Relaxed structures: ZrNb3O6

In ZrNb3O6, one Nb atom in 12 was replaced by Hf, Ta or W. All runs used one cell of 40 atoms, in which the atoms and the lattice relaxed.

Hf substituting for Nb in ZrNb3O6 (R-3), 1 in 12, spin-polarized, relaxed in HSE06:
40
Lattice="4.067 -7.07 0.0139 4.1169 7.0987 -0.0129 -4.099 -2.3942 9.6653" pbc="T T T"
O 3.2 1.07 0.085
O 5.689 2.236 0.073
O 3.445 3.793 0.062
Nb 3.146 -3.676 1.305
Nb 5.707 -2.507 1.292
Nb 3.422 -0.871 1.301
Zr 4.125 2.38 1.585
O 3.781 -5.27 2.392
O 6.766 -1.148 2.37
O 1.708 -0.646 2.366
O 2.409 3.008 2.448
O 1.41 -3.562 2.474
O 4.391 0.573 2.458
Zr -0.001 -0.018 3.224
Nb 4.779 -3.835 3.531
Nb 2.468 -2.184 3.54
Nb 5.037 -1.027 3.538
O 2.475 -6.946 4.741
O 0.907 1.272 4.713
O 0.647 -1.417 4.76
O 3.142 -3.629 4.913
O 3.441 -0.915 4.914
O 1.589 4.56 4.907
Hf 3.289 -5.466 6.021
Nb -0.959 -1.374 6.148
Nb 1.625 -0.152 6.144
Zr 4.109 -2.339 6.453
O -0.287 -2.952 7.207
O 2.698 1.197 7.194
O 1.654 -5.397 7.25
O 2.392 -1.712 7.288
O -2.678 -1.263 7.334
O 0.268 2.945 7.311
Zr -0.036 -4.74 8.094
Nb 0.689 -1.5 8.369
Nb -1.603 0.083 8.374
Nb 0.966 1.304 8.353
O 0.638 -6.19 9.606
O -1.589 -4.603 9.6
O 0.907 -3.46 9.598

Hf substituting for Nb in ZrNb3O6 (R-3), 1 in 12, spin-polarized, relaxed in PBEsol:
40
Lattice="4.049 -7.0502 0.0142 4.1001 7.0797 -0.0088 -4.0766 -2.3856 9.6456" pbc="T T T"
O 3.161 1.068 0.087
O 5.68 2.208 0.077
O 3.445 3.81 0.065
Nb 3.115 -3.666 1.299
Nb 5.692 -2.516 1.286
Nb 3.416 -0.853 1.294
Zr 4.108 2.372 1.58
O 3.725 -5.259 2.388
O 6.762 -1.177 2.365
O 1.714 -0.607 2.359
O 1.378 -3.518 2.473
O 4.412 0.576 2.46
O 2.383 2.963 2.45
Zr -0.005 -0.016 3.224
Nb 4.748 -3.844 3.539
Nb 2.444 -2.162 3.545
Nb 5.036 -1.021 3.543
O 2.452 -6.906 4.728
O 0.632 -1.441 4.747
O 0.936 1.267 4.709
O 3.104 -3.614 4.904
O 3.434 -0.89 4.905
O 1.601 4.528 4.895
Hf -0.744 1.603 6.005
Nb -0.97 -1.369 6.117
Nb 1.625 -0.169 6.125
Zr 4.096 -2.334 6.436
O 1.673 -5.342 7.245
O -0.324 -2.945 7.187
O 2.713 1.161 7.18
O 2.367 -1.746 7.278
O -2.687 -1.214 7.314
O 0.325 2.944 7.306
Zr -0.038 -4.722 8.082
Nb 0.68 -1.508 8.36
Nb -1.597 0.111 8.36
Nb 0.984 1.309 8.354
O 0.631 -6.191 9.588
O -1.593 -4.567 9.585
O 0.933 -3.445 9.581

Hf substituting for Nb in ZrNb3O6 (R-3), 1 in 12, spin-polarized, relaxed in r2SCAN:
40
Lattice="4.0787 -7.0919 0.0148 4.1287 7.1206 -0.0118 -4.1084 -2.4014 9.696" pbc="T T T"
O 3.199 1.074 0.089
O 5.71 2.235 0.078
O 3.461 3.816 0.065
Nb 3.151 -3.689 1.306
Nb 5.728 -2.518 1.294
Nb 3.433 -0.869 1.302
Zr 4.137 2.387 1.597
O 3.779 -5.29 2.398
O 6.797 -1.162 2.378
O 1.717 -0.634 2.373
O 1.403 -3.562 2.485
O 4.419 0.579 2.47
O 2.412 3.003 2.46
Zr -0.002 -0.017 3.231
Nb 4.791 -3.853 3.549
Nb 2.471 -2.188 3.557
Nb 5.057 -1.028 3.556
O 0.917 1.276 4.732
O 2.48 -6.955 4.757
O 0.644 -1.432 4.771
O 3.143 -3.644 4.933
O 3.453 -0.911 4.934
O 1.6 4.567 4.925
Hf 3.308 -5.482 6.042
Nb -0.964 -1.379 6.161
Nb 1.63 -0.158 6.161
Zr 4.121 -2.348 6.48
O -0.304 -2.966 7.227
O 2.719 1.188 7.217
O 1.674 -5.395 7.272
O 2.394 -1.736 7.314
O 0.286 2.953 7.337
O -2.697 -1.25 7.357
Zr -0.032 -4.756 8.113
Nb 0.691 -1.509 8.4
Nb -1.606 0.091 8.402
Nb 0.976 1.312 8.385
O 0.64 -6.217 9.634
O -1.595 -4.61 9.628
O 0.921 -3.469 9.627

Ta substituting for Nb in ZrNb3O6 (R-3), 1 in 12, relaxed in HSE06:
40
Lattice="4.0812 -7.056 0.0007 4.0753 7.0525 0.0038 -4.0719 -2.3476 9.6705" pbc="T T T"
O 3.163 1.063 0.083
O 5.65 2.201 0.084
O 3.42 3.787 0.083
Nb 3.145 -3.677 1.296
Nb 5.696 -2.501 1.297
Nb 3.403 -0.882 1.298
Zr 4.077 2.352 1.595
O 3.802 -5.267 2.372
O 6.747 -1.142 2.381
O 1.7 -0.654 2.378
O 1.416 -3.565 2.464
O 4.362 0.56 2.466
O 2.381 3.001 2.464
Zr 0.004 -0.003 3.241
Nb 4.761 -3.825 3.541
Nb 2.464 -2.208 3.543
Nb 5.016 -1.029 3.543
O 2.512 -6.884 4.761
O 0.659 -1.432 4.756
O 0.905 1.297 4.761
O 3.166 -3.662 4.921
O 3.421 -0.926 4.915
O 1.57 4.557 4.913
Nb -0.932 -1.323 6.136
Nb 1.617 -0.154 6.138
Ta -0.672 1.477 6.131
Zr 4.086 -2.339 6.433
O 1.708 -5.336 7.192
O -0.286 -2.912 7.216
O 2.676 1.207 7.213
O 2.385 -1.708 7.301
O -2.668 -1.201 7.3
O 0.284 2.914 7.282
Zr 0.008 -4.705 8.077
Nb 0.682 -1.473 8.381
Nb -1.607 0.152 8.381
Nb 0.944 1.32 8.38
O 0.669 -6.133 9.593
O -1.56 -4.552 9.596
O 0.923 -3.415 9.597

Ta substituting for Nb in ZrNb3O6 (R-3), 1 in 12, relaxed in PBEsol:
40
Lattice="4.0678 -7.0343 0.0006 4.064 7.0321 0.0029 -4.0611 -2.3417 9.6585" pbc="T T T"
O 3.13 1.06 0.08
O 5.646 2.175 0.081
O 3.421 3.798 0.08
Nb 3.116 -3.666 1.288
Nb 5.688 -2.508 1.289
Nb 3.401 -0.863 1.29
Zr 4.065 2.346 1.584
O 3.748 -5.255 2.366
O 6.751 -1.17 2.373
O 1.711 -0.614 2.373
O 1.386 -3.521 2.464
O 4.389 0.564 2.465
O 2.358 2.954 2.462
Zr 0.003 -0.002 3.246
Nb 4.737 -3.828 3.542
Nb 2.447 -2.185 3.545
Nb 5.019 -1.025 3.544
O 2.491 -6.844 4.756
O 0.645 -1.449 4.752
O 0.924 1.293 4.758
O 3.133 -3.651 4.913
O 3.421 -0.901 4.907
O 1.579 4.523 4.905
Nb -0.95 -1.32 6.122
Nb 1.621 -0.17 6.124
Ta -0.662 1.486 6.12
Zr 4.073 -2.332 6.416
O 1.717 -5.282 7.179
O -0.328 -2.909 7.203
O 2.691 1.17 7.199
O 2.361 -1.742 7.294
O -2.686 -1.164 7.294
O 0.324 2.908 7.274
Zr 0.007 -4.692 8.074
Nb 0.67 -1.485 8.375
Nb -1.613 0.167 8.376
Nb 0.959 1.316 8.374
O 0.653 -6.136 9.583
O -1.571 -4.519 9.585
O 0.941 -3.404 9.585

Ta substituting for Nb in ZrNb3O6 (R-3), 1 in 12, relaxed in r2SCAN:
40
Lattice="4.095 -7.0783 0.0015 4.0887 7.0746 0.0033 -4.085 -2.3557 9.7036" pbc="T T T"
O 3.164 1.067 0.085
O 5.673 2.2 0.086
O 3.436 3.807 0.085
Nb 3.15 -3.69 1.297
Nb 5.719 -2.512 1.299
Nb 3.416 -0.88 1.299
Zr 4.09 2.359 1.605
O 3.799 -5.287 2.377
O 6.781 -1.157 2.388
O 1.711 -0.64 2.385
O 1.409 -3.565 2.475
O 4.392 0.566 2.478
O 2.384 2.995 2.474
Zr 0.004 -0.002 3.249
Nb 4.775 -3.842 3.557
Nb 2.469 -2.212 3.56
Nb 5.037 -1.031 3.559
O 2.518 -6.896 4.778
O 0.656 -1.445 4.771
O 0.913 1.301 4.778
O 3.169 -3.676 4.941
O 3.437 -0.922 4.935
O 1.579 4.564 4.932
Nb -0.941 -1.328 6.154
Nb 1.625 -0.16 6.156
Ta -0.671 1.484 6.151
Zr 4.099 -2.349 6.46
O 1.723 -5.337 7.211
O -0.304 -2.926 7.238
O 2.697 1.198 7.234
O 2.388 -1.731 7.329
O -2.689 -1.193 7.328
O 0.3 2.922 7.305
Zr 0.011 -4.722 8.099
Nb 0.682 -1.483 8.412
Nb -1.615 0.156 8.412
Nb 0.953 1.324 8.41
O 0.668 -6.16 9.623
O -1.569 -4.559 9.626
O 0.935 -3.427 9.627

W substituting for Nb in ZrNb3O6 (R-3), 1 in 12, spin-polarized, relaxed in HSE06:
40
Lattice="4.0842 -7.0535 -0.0029 4.0635 7.0415 0.0099 -4.062 -2.3344 9.6498" pbc="T T T"
O 3.142 1.066 0.083
O 5.639 2.192 0.087
O 3.416 3.789 0.079
Nb 3.148 -3.679 1.288
Nb 5.692 -2.495 1.292
Nb 3.39 -0.89 1.293
Zr 4.064 2.344 1.596
O 3.818 -5.263 2.354
O 6.73 -1.133 2.374
O 1.692 -0.673 2.375
O 1.422 -3.578 2.461
O 4.34 0.554 2.465
O 2.38 3.01 2.465
Zr 0.001 0.007 3.232
Nb 4.762 -3.824 3.542
Nb 2.462 -2.221 3.543
Nb 5.002 -1.028 3.544
O 2.527 -6.877 4.74
O 0.919 1.294 4.745
O 0.654 -1.427 4.751
O 3.18 -3.685 4.921
O 3.402 -0.931 4.914
O 1.57 4.564 4.917
Nb -0.933 -1.304 6.123
Nb 1.619 -0.147 6.123
W -0.637 1.427 6.148
Zr 4.078 -2.359 6.435
O 1.743 -5.298 7.19
O -0.293 -2.898 7.192
O 2.675 1.217 7.19
O 2.381 -1.699 7.287
O -2.671 -1.174 7.278
O 0.273 2.914 7.292
Zr 0.041 -4.691 8.04
Nb 0.677 -1.458 8.359
Nb -1.596 0.169 8.355
Nb 0.95 1.323 8.358
O 0.689 -6.121 9.565
O -1.556 -4.554 9.565
O 0.919 -3.392 9.573

W substituting for Nb in ZrNb3O6 (R-3), 1 in 12, spin-polarized, relaxed in PBEsol:
40
Lattice="4.0749 -7.0345 0.0047 4.0569 7.024 0.0041 -4.0525 -2.3382 9.6342" pbc="T T T"
O 3.117 1.06 0.091
O 5.642 2.171 0.092
O 3.42 3.802 0.082
Nb 3.125 -3.671 1.282
Nb 5.69 -2.503 1.287
Nb 3.396 -0.871 1.284
Zr 4.057 2.339 1.588
O 3.776 -5.254 2.354
O 6.738 -1.156 2.373
O 1.706 -0.63 2.368
O 1.398 -3.535 2.462
O 4.371 0.559 2.469
O 2.361 2.969 2.464
Zr 0.003 0.001 3.225
Nb 4.742 -3.823 3.546
Nb 2.449 -2.201 3.544
Nb 5.007 -1.022 3.548
O 0.644 -1.445 4.734
O 2.512 -6.829 4.757
O 0.912 1.297 4.762
O 3.153 -3.674 4.912
O 3.402 -0.908 4.911
O 1.584 4.539 4.901
Nb -0.942 -1.308 6.109
Nb 1.619 -0.168 6.111
W -0.629 1.421 6.141
Zr 4.069 -2.345 6.417
O 1.76 -5.28 7.157
O -0.321 -2.91 7.176
O 2.693 1.178 7.176
O 0.299 2.879 7.24
O 2.368 -1.738 7.282
O -2.682 -1.164 7.276
Zr 0.04 -4.689 8.032
Nb -1.595 0.168 8.347
Nb 0.962 1.307 8.348
Nb 0.671 -1.477 8.352
O -1.558 -4.534 9.547
O 0.683 -6.134 9.552
O 0.943 -3.394 9.558

W substituting for Nb in ZrNb3O6 (R-3), 1 in 12, spin-polarized, relaxed in r2SCAN:
40
Lattice="4.1001 -7.0771 0.0023 4.0782 7.0644 0.0068 -4.0746 -2.3475 9.6805" pbc="T T T"
O 3.146 1.069 0.093
O 5.665 2.192 0.095
O 3.434 3.81 0.084
Nb 3.156 -3.693 1.29
Nb 5.717 -2.507 1.296
Nb 3.407 -0.888 1.294
Zr 4.078 2.352 1.607
O 3.821 -5.284 2.363
O 6.765 -1.146 2.384
O 1.705 -0.657 2.381
O 1.419 -3.577 2.473
O 4.372 0.56 2.479
O 2.384 3.007 2.476
Zr 0.003 0.004 3.232
Nb 4.777 -3.838 3.561
Nb 2.469 -2.226 3.559
Nb 5.024 -1.029 3.562
O 2.538 -6.882 4.77
O 0.651 -1.44 4.758
O 0.912 1.3 4.774
O 3.186 -3.696 4.94
O 3.417 -0.928 4.937
O 1.582 4.576 4.931
Nb -0.937 -1.312 6.141
Nb 1.626 -0.157 6.143
W -0.634 1.423 6.174
Zr 4.093 -2.365 6.462
O 1.764 -5.315 7.197
O -0.307 -2.922 7.211
O 2.701 1.202 7.211
O 2.389 -1.73 7.315
O -2.69 -1.178 7.307
O 0.288 2.905 7.289
Zr 0.044 -4.713 8.058
Nb 0.68 -1.472 8.389
Nb -1.6 0.165 8.384
Nb 0.959 1.319 8.386
O 0.694 -6.153 9.594
O -1.559 -4.568 9.591
O 0.935 -3.41 9.601
